Relaxed structures from a DFT study of one Ru atom on free-standing pristine monolayer h-BN, at 6% biaxial tension

They can include metastable forms and reference structures, such as a clean host or a free molecule. Learned potentials proposed many of the starting structures, and made any amorphous part.

A slab (B36N36Ru), relaxed in r2SCAN+rVV10:
73
Lattice="15.8962 0 0 -7.9481 13.7665 0 0 0 14" pbc="T T F"
N -0.001 3.07 6.047
B -1.327 3.83 6.048
B 1.325 3.83 6.048
N -1.326 5.357 6.048
N 1.323 5.357 6.048
B -2.65 6.119 6.048
B -0.001 6.12 6.048
B 2.647 6.119 6.048
N -2.648 7.647 6.049
N -0.001 7.648 6.048
N 2.645 7.647 6.049
B -3.971 8.409 6.048
B -1.324 8.412 6.048
B 1.322 8.412 6.048
B 3.968 8.409 6.048
N -3.966 9.937 6.048
N -1.323 9.941 6.049
N 1.321 9.941 6.049
N 3.964 9.937 6.048
B -2.645 10.705 6.048
B -0.001 10.707 6.049
B 2.642 10.705 6.048
N 7.946 12.237 5.985
N 1.331 0.789 6.06
N 3.977 0.767 6.058
N 6.624 0.765 6.052
N 9.27 0.765 6.052
N 11.916 0.767 6.057
N 14.563 0.789 6.059
B -0.001 1.545 6.052
B 2.652 1.54 6.054
B 5.298 1.53 6.053
B 7.947 1.53 6.052
B 10.595 1.53 6.053
B 13.242 1.54 6.054
N 2.651 3.067 6.05
N 5.298 3.061 6.052
N 7.947 3.059 6.053
N 10.595 3.061 6.052
N 13.243 3.067 6.05
B 3.974 3.827 6.05
B 6.622 3.824 6.052
B 9.271 3.824 6.052
B 11.919 3.827 6.05
N 3.972 5.354 6.05
N 6.621 5.352 6.052
N 9.272 5.352 6.052
N 11.922 5.354 6.05
B 5.296 6.116 6.05
B 7.947 6.117 6.053
B 10.598 6.116 6.05
N 5.292 7.642 6.051
N 7.947 7.643 6.058
N 10.602 7.642 6.051
B 6.615 8.404 6.055
B 9.279 8.405 6.055
N 6.605 9.924 6.061
N 9.289 9.924 6.06
B -5.287 10.7 6.053
B 5.285 10.7 6.053
B 7.947 10.669 6.132
N -5.276 12.231 6.061
N -2.642 12.235 6.051
N -0.001 12.236 6.05
N 2.64 12.235 6.051
N 5.274 12.231 6.061
B -6.592 13.021 6.133
B -3.965 13 6.055
B -1.323 13.002 6.05
B 1.32 13.002 6.05
B 3.962 13 6.055
B 6.59 13.021 6.132
Ru 7.951 12.237 8.015

A slab (B36N36Ru), relaxed in r2SCAN+rVV10:
73
Lattice="15.8962 0 0 -7.9481 13.7665 0 0 0 14" pbc="T T F"
N 1.314 0.726 6.125
N -0.031 3.056 6.125
N 2.659 3.056 6.126
N 3.989 0.734 6.207
N 6.621 0.746 6.197
N 9.262 0.748 6.196
N 11.903 0.746 6.197
N 14.536 0.734 6.207
B -0.029 1.503 6.221
B 2.658 1.503 6.221
B 5.298 1.506 6.198
B 7.941 1.513 6.196
B 10.584 1.513 6.196
B 13.227 1.506 6.198
N 5.298 3.045 6.193
N 7.941 3.043 6.196
N 10.584 3.043 6.196
N 13.227 3.045 6.192
B -1.356 3.821 6.179
B 1.314 3.83 6.22
B 3.985 3.821 6.179
B 6.619 3.809 6.194
B 9.262 3.809 6.195
B 11.906 3.809 6.194
N -1.341 5.346 6.193
N 3.969 5.346 6.193
N 6.616 5.34 6.194
N 9.262 5.338 6.195
N 11.909 5.34 6.194
N 1.314 5.368 6.207
B -2.663 6.107 6.194
B -0.008 6.115 6.198
B 2.637 6.115 6.198
B 5.292 6.107 6.194
B 7.939 6.104 6.194
B 10.586 6.104 6.194
N -2.661 7.635 6.196
N -0.012 7.641 6.197
N 2.641 7.641 6.197
N 5.29 7.635 6.196
N 7.938 7.632 6.195
N 10.587 7.632 6.195
B -3.985 8.397 6.195
B -1.336 8.401 6.196
B 1.314 8.403 6.197
B 3.964 8.401 6.196
B 6.613 8.397 6.195
B 9.262 8.396 6.194
N -3.983 9.925 6.196
N -1.334 9.928 6.196
N 1.314 9.93 6.197
N 3.963 9.928 6.196
N 6.611 9.925 6.196
N 9.262 9.924 6.194
B -5.307 10.687 6.194
B -2.657 10.69 6.196
B -0.009 10.692 6.197
B 2.638 10.692 6.197
B 5.286 10.69 6.196
B 7.935 10.687 6.194
N -5.305 12.213 6.192
N -2.653 12.216 6.197
N -0.008 12.22 6.197
N 2.637 12.22 6.197
N 5.282 12.216 6.197
N 7.934 12.213 6.192
B -6.634 12.962 6.179
B -3.973 12.982 6.198
B -1.33 12.983 6.197
B 1.314 12.985 6.197
B 3.959 12.983 6.197
B 6.601 12.982 6.198
Ru 1.314 2.276 7.875

A slab (B36N36Ru), relaxed in r2SCAN+rVV10:
73
Lattice="15.8962 0 0 -7.9481 13.7665 0 0 0 14" pbc="T T F"
Ru 0.045 0.278 6.349
N 1.65 1.41 6.555
B 0.468 2.128 6.697
B 2.836 1.755 7.241
N 0.113 3.359 7.285
B -1.288 3.898 7.446
B -6.783 12.695 7.374
N 14.365 0.452 7.462
N 4.015 0.818 7.473
B 13.223 1.426 7.508
N 13.305 3.015 7.486
N 2.77 3.248 7.534
B 11.965 3.779 7.538
B 1.44 4.032 7.495
N -5.37 12.188 7.511
N -2.706 12.251 7.546
B -4.023 13.035 7.494
N 9.258 0.739 7.585
N 11.879 0.697 7.581
N 6.629 0.767 7.576
B 7.955 1.519 7.583
B 10.587 1.489 7.577
B 5.333 1.554 7.559
N 7.979 3.042 7.586
N 10.627 3.019 7.564
N 5.351 3.092 7.587
B 6.662 3.823 7.594
B 9.304 3.792 7.578
B 4.058 3.928 7.602
N 6.654 5.342 7.605
N 9.299 5.315 7.582
N 11.947 5.322 7.559
N -1.322 5.405 7.553
N 4.022 5.426 7.628
N 1.375 5.491 7.607
B -2.652 6.128 7.568
B 5.328 6.128 7.619
B 7.969 6.079 7.597
B 10.616 6.075 7.575
B 0.006 6.186 7.582
B 2.689 6.198 7.626
N 5.291 7.622 7.62
N 7.949 7.59 7.604
N 10.601 7.602 7.583
N -2.666 7.653 7.579
N -0.022 7.687 7.594
N 2.641 7.683 7.62
B 6.602 8.333 7.618
B 9.268 8.341 7.593
B -3.993 8.392 7.58
B -1.358 8.433 7.585
B 1.299 8.435 7.607
B 3.952 8.392 7.622
N 6.558 9.818 7.63
N -4.008 9.923 7.574
N 1.275 9.943 7.603
N 3.91 9.882 7.625
N 9.242 9.851 7.592
N -1.371 9.956 7.58
B 7.871 10.52 7.617
B 5.214 10.585 7.64
B -5.338 10.651 7.57
B -2.699 10.715 7.567
B -0.05 10.712 7.588
B 2.592 10.676 7.613
N 7.814 11.991 7.625
N -0.049 12.232 7.582
N 2.581 12.195 7.607
B 6.447 12.766 7.626
B 3.896 12.921 7.613
B -1.363 13.01 7.566
B 1.277 12.982 7.591
N 5.163 12.069 7.651

A slab (B36N36Ru), relaxed in r2SCAN+rVV10:
73
Lattice="15.8962 0 0 -7.9481 13.7665 0 0 0 14" pbc="T T F"
N 1.344 0.776 6.127
N 14.549 0.777 6.125
N 7.947 12.213 6.126
N 3.982 0.766 6.193
N 6.625 0.765 6.195
N 9.268 0.765 6.195
N 11.911 0.766 6.192
B 2.669 1.542 6.18
B 5.303 1.53 6.194
B 7.947 1.53 6.195
B 10.59 1.53 6.194
B 13.224 1.542 6.179
B -0.002 1.552 6.222
N -0.002 3.089 6.208
N 2.653 3.067 6.193
N 5.3 3.061 6.194
N 7.947 3.06 6.194
N 10.593 3.061 6.194
N 13.24 3.067 6.193
B -1.324 3.837 6.199
B 1.321 3.837 6.199
B 3.976 3.829 6.194
B 6.623 3.825 6.194
B 9.27 3.825 6.194
B 11.917 3.829 6.194
N -1.328 5.363 6.198
N 1.324 5.363 6.197
N 3.974 5.357 6.195
N 6.622 5.354 6.195
N 9.271 5.354 6.195
N 11.919 5.357 6.196
B -2.652 6.123 6.196
B -0.002 6.125 6.197
B 2.648 6.122 6.195
B 5.297 6.119 6.195
B 7.947 6.118 6.194
B 10.596 6.119 6.195
N -2.65 7.649 6.196
N 2.647 7.649 6.196
N 5.295 7.646 6.195
N 7.947 7.645 6.194
N 10.598 7.646 6.195
N -0.002 7.651 6.197
B -3.973 8.411 6.196
B -1.325 8.414 6.196
B 1.322 8.414 6.196
B 3.97 8.411 6.195
B 6.62 8.408 6.194
B 9.274 8.408 6.194
N -3.969 9.937 6.197
N -1.324 9.942 6.197
N 1.321 9.941 6.197
N 3.965 9.937 6.197
N 6.618 9.934 6.193
N 9.275 9.934 6.193
B -5.289 10.703 6.198
B -2.646 10.705 6.197
B -0.002 10.707 6.196
B 2.643 10.705 6.197
B 5.285 10.703 6.199
B 7.947 10.683 6.18
N -5.275 12.222 6.207
N -2.643 12.234 6.197
N -0.002 12.236 6.196
N 2.639 12.234 6.197
N 5.271 12.222 6.207
B -6.606 12.991 6.22
B -3.966 12.994 6.198
B -1.323 13.001 6.195
B 1.32 13.001 6.195
B 3.963 12.994 6.198
B 6.602 12.991 6.221
Ru 15.889 0.003 7.875

A slab (B36N36Ru), relaxed in r2SCAN+rVV10:
73
Lattice="15.8962 0 0 -7.9481 13.7665 0 0 0 14" pbc="T T F"
N -0.083 3.263 6.35
N 6.579 0.761 6.443
N 9.227 0.787 6.419
N 11.853 0.839 6.409
N 14.42 1.005 6.375
B 7.896 1.538 6.426
B 10.533 1.571 6.408
B 13.118 1.692 6.384
B -0.121 1.802 6.374
N 2.607 3.132 6.42
N 5.245 3.055 6.437
N 7.897 3.057 6.419
N 10.542 3.089 6.398
N 13.167 3.179 6.371
B 6.575 3.815 6.424
B 9.223 3.828 6.404
B 1.289 3.934 6.388
B 3.939 3.856 6.424
B 11.859 3.885 6.383
B -1.393 3.96 6.361
N 6.588 5.337 6.416
N 9.243 5.335 6.397
N -1.35 5.441 6.376
N 1.317 5.436 6.395
N 3.954 5.381 6.416
N 11.898 5.376 6.381
B -2.662 6.15 6.38
B 5.281 6.12 6.418
B 7.922 6.087 6.407
B 10.586 6.09 6.383
B -0.003 6.186 6.388
B 2.651 6.171 6.41
N -2.62 7.64 6.382
N 5.293 7.644 6.426
N 7.945 7.589 6.414
N 10.631 7.572 6.373
N 0.02 7.692 6.399
N 2.665 7.695 6.419
B -3.93 8.341 6.376
B 9.316 8.29 6.399
B -1.298 8.426 6.395
B 3.995 8.444 6.435
B 6.623 8.372 6.443
B 1.349 8.456 6.414
N -3.885 9.832 6.395
N -1.285 9.944 6.408
N 1.354 9.978 6.421
B -2.599 10.67 6.42
B 0.029 10.728 6.417
B 2.675 10.748 6.435
N -2.612 12.211 6.448
N 0.007 12.251 6.422
N 2.644 12.278 6.427
B -1.32 13.001 6.433
B 1.311 13.031 6.422
B 3.94 13.065 6.431
N 3.902 0.738 6.516
N 1.152 1.102 6.538
B 5.233 1.517 6.463
B 2.567 1.604 6.493
N 9.371 9.745 6.467
N 6.644 9.883 6.528
N 4.009 9.986 6.455
B -5.181 10.505 6.507
B 5.347 10.735 6.507
N 5.287 12.324 6.49
B -3.933 12.934 6.555
B 6.433 13.295 6.627
N -5.101 11.991 6.717
B 8.045 10.435 6.761
B -6.344 12.299 7.305
N 8.339 11.634 7.446
Ru -7.735 13.591 7.65
